Relaxed crystal structures

La3AlB (Pm-3m), relaxed in r2SCAN:
{"group": "Pm-3m", "cell": {"a": 5.313}, "sites": [["La", "3c", 0, 0.5, 0.5], ["Al", "1a", 0, 0, 0], ["B", "1b", 0.5, 0.5, 0.5]]}

La4Al (I4/m), relaxed in r2SCAN:
{"group": "I4/m", "cell": {"a": 8.034, "c": 4.925}, "sites": [["La", "8h", 0.2054, 0.3814, 0], ["Al", "2a", 0, 0, 0]]}

LaOs (P63/mmc), relaxed in r2SCAN:
{"group": "P6_3/mmc", "cell": {"a": 4.97, "c": 4.888}, "sites": [["La", "2c", "1/3", "2/3", 0.25], ["Os", "2a", 0, 0, 0]]}

La7Al (P4/mmm), relaxed in r2SCAN:
{"group": "P4/mmm", "cell": {"a": 5.057, "c": 10.596}, "sites": [["Al", "1a", 0, 0, 0], ["La", "1c", 0.5, 0.5, 0], ["La", "4i", 0, 0.5, 0.2349], ["La", "1b", 0, 0, 0.5], ["La", "1d", 0.5, 0.5, 0.5]]}

La5Al (P-62m), relaxed in r2SCAN:
{"group": "P-62m", "cell": {"a": 6.302, "c": 5.698}, "sites": [["Al", "1a", 0, 0, 0], ["La", "2c", "1/3", "2/3", 0], ["La", "3g", 0.2978, 0, 0.5]]}

La2Os3Al (R-3m), relaxed in r2SCAN:
{"group": "R-3m", "cell": {"a": 5.541, "c": 13.122}, "sites": [["La", "6c", 0, 0, 0.3777], ["Os", "9d", 0.5, 0, 0.5], ["Al", "3a", 0, 0, 0]]}

La3Os (Cmcm), relaxed in r2SCAN:
{"group": "Cmcm", "cell": {"a": 4.078, "b": 12.71, "c": 9.748}, "sites": [["La", "4c", 0, 0.414, 0.25], ["La", "8f", 0, 0.1464, 0.0764], ["Os", "4c", 0, 0.7592, 0.25]]}

OsB (P-6m2), relaxed in PBEsol:
{"group": "P-6m2", "cell": {"a": 2.871, "c": 2.861}, "sites": [["Os", "1a", 0, 0, 0], ["B", "1d", "1/3", "2/3", 0.5]]}

La7Al (P-6m2), relaxed in r2SCAN:
{"group": "P-6m2", "cell": {"a": 7.373, "c": 5.694}, "sites": [["Al", "1a", 0, 0, 0], ["La", "3j", 0.4935, 0.5065, 0], ["La", "1d", "1/3", "2/3", 0.5], ["La", "3k", 0.8489, 0.1511, 0.5]]}

La2OsAl3 (R-3m), relaxed in r2SCAN:
{"group": "R-3m", "cell": {"a": 5.627, "c": 13.614}, "sites": [["La", "6c", 0, 0, 0.3736], ["Al", "9d", 0.5, 0, 0.5], ["Os", "3a", 0, 0, 0]]}
